Relaxed structures: P-62m Pd2Ge(10-10) on P-3m1 Sc2C(0001)

5 cells of Pd2Ge(10-10) on 12 of Sc2C(0001), with [1-210] along [11-20]; the film is strained by −0.4% and −0.9% in the plane and +1.0% along its normal. The learned potential PET-MAD placed the film on the substrate, for up to three pairs of terminations. DFT then relaxed up to 6 Å on each side of the interface, with the rest of the substrate held and the rest of the film rigid, and the same atoms of each slab alone.

The strained slab of P-62m Pd2Ge(10-10) alone (30 Ge and 60 Pd atoms), relaxed in r2SCAN+rVV10:
90
Lattice="-6.6444 0 0 0 -17.2628 0 0 0 24" pbc="T T F"
Pd -0.137 -16.402 7.027
Ge -1.915 -14.672 6.965
Pd -0.137 -12.943 7.027
Ge -1.918 -11.219 6.963
Pd -0.137 -9.495 7.027
Ge -1.916 -7.768 6.962
Pd -0.137 -6.042 7.026
Ge -1.916 -4.314 6.964
Pd -0.137 -2.587 7.027
Ge -1.918 -0.863 6.963
Pd -4.453 -14.673 7.315
Pd -4.452 -11.218 7.313
Pd -4.452 -7.768 7.311
Pd -4.452 -4.315 7.313
Pd -4.451 -0.863 7.311
Pd -2.661 -16.399 8.573
Pd -2.661 -12.946 8.573
Pd -2.66 -9.492 8.575
Pd -2.66 -6.042 8.573
Pd -2.661 -2.59 8.575
Ge -5.163 -16.401 8.934
Ge -5.163 -12.944 8.933
Ge -5.163 -9.493 8.934
Ge -5.162 -6.042 8.933
Ge -5.163 -2.588 8.934
Pd -0.538 -14.673 9.307
Pd -0.542 -11.22 9.311
Pd -0.538 -7.767 9.308
Pd -0.538 -4.315 9.307
Pd -0.542 -0.863 9.311
Pd -3.746 -14.673 10.566
Pd -3.747 -11.22 10.566
Pd -3.748 -7.767 10.566
Pd -3.746 -4.316 10.566
Pd -3.747 -0.862 10.566
Ge -1.765 -16.399 10.903
Ge -1.765 -12.947 10.903
Ge -1.764 -9.493 10.904
Ge -1.765 -6.042 10.902
Ge -1.764 -2.59 10.903
Pd -5.961 -16.399 11.252
Pd -5.961 -12.947 11.252
Pd -5.961 -9.494 11.253
Pd -5.962 -6.041 11.252
Pd -5.961 -2.589 11.252
Ge -5.08 -14.672 12.814
Pd -1.066 -14.675 12.808
Ge -5.08 -11.22 12.814
Pd -1.066 -11.222 12.808
Ge -5.08 -7.767 12.814
Pd -1.066 -7.77 12.808
Ge -5.08 -4.315 12.814
Pd -1.066 -4.317 12.808
Ge -5.08 -0.862 12.814
Pd -1.066 -0.865 12.808
Pd -3.3 -16.399 12.857
Pd -3.3 -12.946 12.857
Pd -3.3 -9.494 12.857
Pd -3.3 -6.041 12.857
Pd -3.3 -2.589 12.857
Pd -5.982 -16.4 14.337
Pd -5.982 -12.948 14.337
Pd -5.982 -9.495 14.337
Pd -5.982 -6.043 14.337
Pd -5.982 -2.59 14.337
Ge -1.773 -16.399 14.813
Ge -1.773 -12.947 14.813
Ge -1.773 -9.494 14.813
Ge -1.773 -6.042 14.813
Ge -1.773 -2.589 14.813
Pd -3.834 -14.674 15.116
Pd -3.834 -11.222 15.116
Pd -3.834 -7.769 15.116
Pd -3.834 -4.316 15.116
Pd -3.834 -0.864 15.116
Pd -0.395 -14.677 16.3
Pd -0.395 -11.225 16.3
Pd -0.395 -7.772 16.3
Pd -0.395 -4.319 16.3
Pd -0.395 -0.867 16.3
Ge -5.093 -16.398 16.664
Ge -5.093 -12.946 16.664
Ge -5.093 -9.493 16.664
Ge -5.093 -6.041 16.664
Ge -5.093 -2.588 16.664
Pd -2.651 -16.401 17.03
Pd -2.651 -12.948 17.03
Pd -2.651 -9.495 17.03
Pd -2.651 -6.043 17.03
Pd -2.651 -2.59 17.03
